Relaxed structures from a DFT study of HfCp adsorbed on Si-terminated HfSi(210) (axes b < c < a)

They can include metastable forms and reference structures, such as a clean host or a free molecule. Learned potentials proposed many of the starting structures, and made any amorphous part.

A slab (C5H5Hf25Si24), relaxed in rev-vdW-DF2 with the first 20 atoms held:
59
Lattice="11.48 0 0 -4.7718 9.3161 0 0 0 22.5" pbc="T T F"
Si 0.788 1.233 6
Si 4.815 4.577 6
Si -1.598 5.891 6
Si 2.429 9.235 6
Hf 9.566 1.217 6.156
Hf 3.223 2.393 6.156
Hf 7.18 5.875 6.156
Hf 0.837 7.051 6.156
Hf 6.514 2.595 6.669
Hf 0.172 3.771 6.669
Hf 4.129 7.253 6.669
Hf -2.214 8.428 6.669
Si 4.923 0.411 6.825
Si 8.95 3.754 6.825
Si 2.537 5.069 6.825
Si 6.564 8.412 6.825
Si 2.329 3.303 8.543
Si 7.395 4.618 8.543
Si -0.057 7.961 8.543
Si 5.009 9.276 8.543
Hf 4.685 4.651 8.704
Hf 0.738 1.111 8.765
Hf -1.656 5.759 8.768
Hf 2.303 9.245 8.755
Hf 4.018 1.31 9.225
Hf 1.646 5.995 9.235
Si 6.473 2.498 9.301
Hf 9.202 2.485 9.262
Hf 6.786 7.148 9.254
Si 0.08 3.758 9.352
Si 4.067 7.185 9.408
Si -2.316 8.409 9.356
Si 4.89 3.292 10.958
Hf 2.234 3.335 11.211
Hf 7.301 4.5 11.227
Hf -0.157 7.991 11.193
Hf 4.977 9.208 11.205
Si -0.147 2.076 11.355
Si -2.557 6.718 11.36
Si 2.565 7.983 11.385
Hf 1.592 0.071 11.632
Hf 6.715 1.278 11.62
Hf -0.806 4.73 11.631
Hf 4.375 5.815 11.712
Si 1.57 5.861 12.023
Si 6.641 7.243 12.049
Si 9.027 2.546 12.1
Si 4.007 1.217 12.16
Hf 5.259 3.364 13.47
H 3.951 6.295 14.091
C 4.276 5.338 14.539
H 2.372 4.151 14.587
C 3.406 4.26 14.906
H 6.394 5.775 15.128
C 5.528 5.122 15.201
C 4.135 3.361 15.717
C 5.448 3.897 15.903
H 3.761 2.427 16.13
H 6.245 3.441 16.486

A slab (C5H5Hf25Si24), relaxed in rev-vdW-DF2 with the first 20 atoms held:
59
Lattice="11.48 0 0 -4.7718 9.3161 0 0 0 22.5" pbc="T T F"
Si 0.788 1.233 6
Si 4.815 4.577 6
Si -1.598 5.891 6
Si 2.429 9.235 6
Hf 9.566 1.217 6.156
Hf 3.223 2.393 6.156
Hf 7.18 5.875 6.156
Hf 0.837 7.051 6.156
Hf 6.514 2.595 6.669
Hf 0.172 3.771 6.669
Hf 4.129 7.253 6.669
Hf -2.214 8.428 6.669
Si 4.923 0.411 6.825
Si 8.95 3.754 6.825
Si 2.537 5.069 6.825
Si 6.564 8.412 6.825
Si 2.329 3.303 8.543
Si 7.395 4.618 8.543
Si -0.057 7.961 8.543
Si 5.009 9.276 8.543
Hf 4.685 4.651 8.704
Hf 0.738 1.111 8.764
Hf -1.656 5.76 8.768
Hf 2.303 9.245 8.755
Hf 4.018 1.31 9.225
Hf 1.646 5.995 9.236
Si 6.473 2.498 9.302
Hf 9.203 2.485 9.262
Hf 6.786 7.148 9.253
Si 0.08 3.759 9.352
Si 4.067 7.186 9.408
Si -2.316 8.409 9.356
Si 4.891 3.292 10.958
Hf 2.235 3.336 11.211
Hf 7.302 4.5 11.227
Hf -0.156 7.991 11.193
Hf 4.978 9.208 11.205
Si -0.146 2.077 11.355
Si -2.556 6.719 11.36
Si 2.565 7.983 11.385
Hf 1.592 0.071 11.631
Hf 6.716 1.279 11.62
Hf -0.805 4.731 11.631
Hf 4.377 5.816 11.711
Si 1.571 5.862 12.024
Si 6.643 7.244 12.048
Si 9.027 2.547 12.1
Si 4.008 1.218 12.161
Hf 5.259 3.366 13.47
H 3.984 6.314 14.088
C 4.3 5.354 14.536
H 2.384 4.188 14.595
C 3.42 4.286 14.911
H 6.425 5.77 15.116
C 5.552 5.127 15.194
C 4.142 3.383 15.721
C 5.461 3.905 15.901
H 3.759 2.454 16.139
H 6.256 3.442 16.483

A slab (C5H5Hf25Si24), relaxed in rev-vdW-DF2 with the first 20 atoms held:
59
Lattice="11.48 0 0 -4.7718 9.3161 0 0 0 22.5" pbc="T T F"
Si 0.788 1.233 6
Si 4.815 4.577 6
Si -1.598 5.891 6
Si 2.429 9.235 6
Hf 9.566 1.217 6.156
Hf 3.223 2.393 6.156
Hf 7.18 5.875 6.156
Hf 0.837 7.051 6.156
Hf 6.514 2.595 6.669
Hf 0.172 3.771 6.669
Hf 4.129 7.253 6.669
Hf -2.214 8.428 6.669
Si 4.923 0.411 6.825
Si 8.95 3.754 6.825
Si 2.537 5.069 6.825
Si 6.564 8.412 6.825
Si 2.329 3.303 8.543
Si 7.395 4.618 8.543
Si -0.057 7.961 8.543
Si 5.009 9.276 8.543
Hf 4.685 4.651 8.704
Hf 0.738 1.111 8.764
Hf -1.656 5.759 8.768
Hf 2.304 9.245 8.755
Hf 4.018 1.311 9.225
Hf 1.646 5.995 9.236
Si 6.474 2.498 9.302
Hf 9.203 2.485 9.262
Hf 6.786 7.148 9.253
Si 0.081 3.759 9.352
Si 4.068 7.186 9.408
Si -2.315 8.409 9.356
Si 4.891 3.292 10.959
Hf 2.235 3.336 11.211
Hf 7.303 4.5 11.226
Hf -0.156 7.991 11.193
Hf 4.978 9.208 11.205
Si -0.146 2.077 11.354
Si -2.555 6.719 11.36
Si 2.566 7.983 11.385
Hf 1.593 0.072 11.632
Hf 6.717 1.278 11.62
Hf -0.805 4.731 11.631
Hf 4.377 5.815 11.712
Si 1.572 5.861 12.025
Si 6.644 7.244 12.047
Si 9.028 2.547 12.1
Si 4.01 1.218 12.161
Hf 5.266 3.366 13.47
H 3.976 6.309 14.086
C 4.305 5.352 14.534
H 2.399 4.171 14.617
C 3.436 4.28 14.923
H 6.432 5.787 15.093
C 5.564 5.138 15.183
C 4.173 3.386 15.732
C 5.49 3.919 15.896
H 3.801 2.457 16.158
H 6.294 3.466 16.472

A slab (C5H5Hf25Si24), relaxed in rev-vdW-DF2 with the first 20 atoms held:
59
Lattice="11.48 0 0 -4.7718 9.3161 0 0 0 22.5" pbc="T T F"
Si 0.788 1.233 6
Si 4.815 4.577 6
Si -1.598 5.891 6
Si 2.429 9.235 6
Hf 9.566 1.217 6.156
Hf 3.223 2.393 6.156
Hf 7.18 5.875 6.156
Hf 0.837 7.051 6.156
Hf 6.514 2.595 6.669
Hf 0.172 3.771 6.669
Hf 4.129 7.253 6.669
Hf -2.214 8.428 6.669
Si 4.923 0.411 6.825
Si 8.95 3.754 6.825
Si 2.537 5.069 6.825
Si 6.564 8.412 6.825
Si 2.329 3.303 8.543
Si 7.395 4.618 8.543
Si -0.057 7.961 8.543
Si 5.009 9.276 8.543
Hf 2.299 9.309 8.704
Hf 0.73 1.101 8.768
Hf 4.689 4.587 8.755
Hf -1.648 5.769 8.764
Hf 4.032 1.337 9.236
Hf 1.632 5.969 9.225
Hf 9.172 2.49 9.253
Hf 6.817 7.143 9.262
Si 4.087 7.156 9.302
Si 6.453 2.528 9.408
Si 0.07 3.751 9.356
Si -2.306 8.416 9.352
Si 2.505 7.95 10.959
Hf 2.229 3.334 11.193
Hf 7.364 4.55 11.205
Hf -0.151 7.994 11.211
Hf 4.916 9.158 11.227
Si -0.17 2.061 11.36
Si 4.951 3.325 11.385
Si -2.532 6.735 11.355
Hf 1.58 0.073 11.631
Hf -0.794 4.73 11.632
Hf 4.33 5.937 11.62
Hf 6.762 1.158 11.711
Si 3.957 1.204 12.023
Si 9.029 2.586 12.048
Si 6.641 7.205 12.1
Si 1.622 5.876 12.161
Hf 2.874 8.024 13.47
H 6.363 1.653 14.086
C 6.681 0.694 14.534
H -0.004 8.839 14.592
C 1.031 8.94 14.909
H 8.805 1.115 15.117
C 7.932 0.47 15.194
C 1.755 8.038 15.72
C 3.073 8.564 15.902
H 1.374 7.109 16.137
H 3.868 8.103 16.484

A slab (C5H5Hf25Si24), relaxed in rev-vdW-DF2 with the first 20 atoms held:
59
Lattice="11.48 0 0 -4.7718 9.3161 0 0 0 22.5" pbc="T T F"
Si 0.788 1.233 6
Si 4.815 4.577 6
Si -1.598 5.891 6
Si 2.429 9.235 6
Hf 9.566 1.217 6.156
Hf 3.223 2.393 6.156
Hf 7.18 5.875 6.156
Hf 0.837 7.051 6.156
Hf 6.514 2.595 6.669
Hf 0.172 3.771 6.669
Hf 4.129 7.253 6.669
Hf -2.214 8.428 6.669
Si 4.923 0.411 6.825
Si 8.95 3.754 6.825
Si 2.537 5.069 6.825
Si 6.564 8.412 6.825
Si 2.329 3.303 8.543
Si 7.395 4.618 8.543
Si -0.057 7.961 8.543
Si 5.009 9.276 8.543
Hf 2.299 9.309 8.704
Hf 0.73 1.101 8.768
Hf 4.689 4.587 8.755
Hf -1.648 5.769 8.764
Hf 4.032 1.337 9.236
Hf 1.632 5.969 9.225
Hf 9.172 2.49 9.253
Hf 6.817 7.143 9.262
Si 4.087 7.156 9.302
Si 6.453 2.528 9.408
Si 0.071 3.751 9.356
Si -2.305 8.416 9.352
Si 2.505 7.951 10.958
Hf 2.23 3.333 11.193
Hf 7.364 4.55 11.205
Hf -0.151 7.994 11.211
Hf 4.917 9.158 11.227
Si -0.17 2.061 11.36
Si 4.952 3.325 11.385
Si -2.532 6.735 11.355
Hf 1.581 0.073 11.631
Hf -0.793 4.73 11.632
Hf 4.33 5.937 11.62
Hf 6.763 1.158 11.712
Si 3.958 1.203 12.025
Si 9.029 2.586 12.047
Si 6.642 7.205 12.1
Si 1.622 5.877 12.161
Hf 2.878 8.024 13.47
H 6.365 1.652 14.088
C 6.689 0.695 14.536
H 0.008 8.835 14.608
C 1.045 8.94 14.918
H 8.815 1.123 15.102
C 7.945 0.475 15.188
C 1.776 8.042 15.727
C 3.094 8.571 15.897
H 1.401 7.113 16.15
H 3.895 8.114 16.475
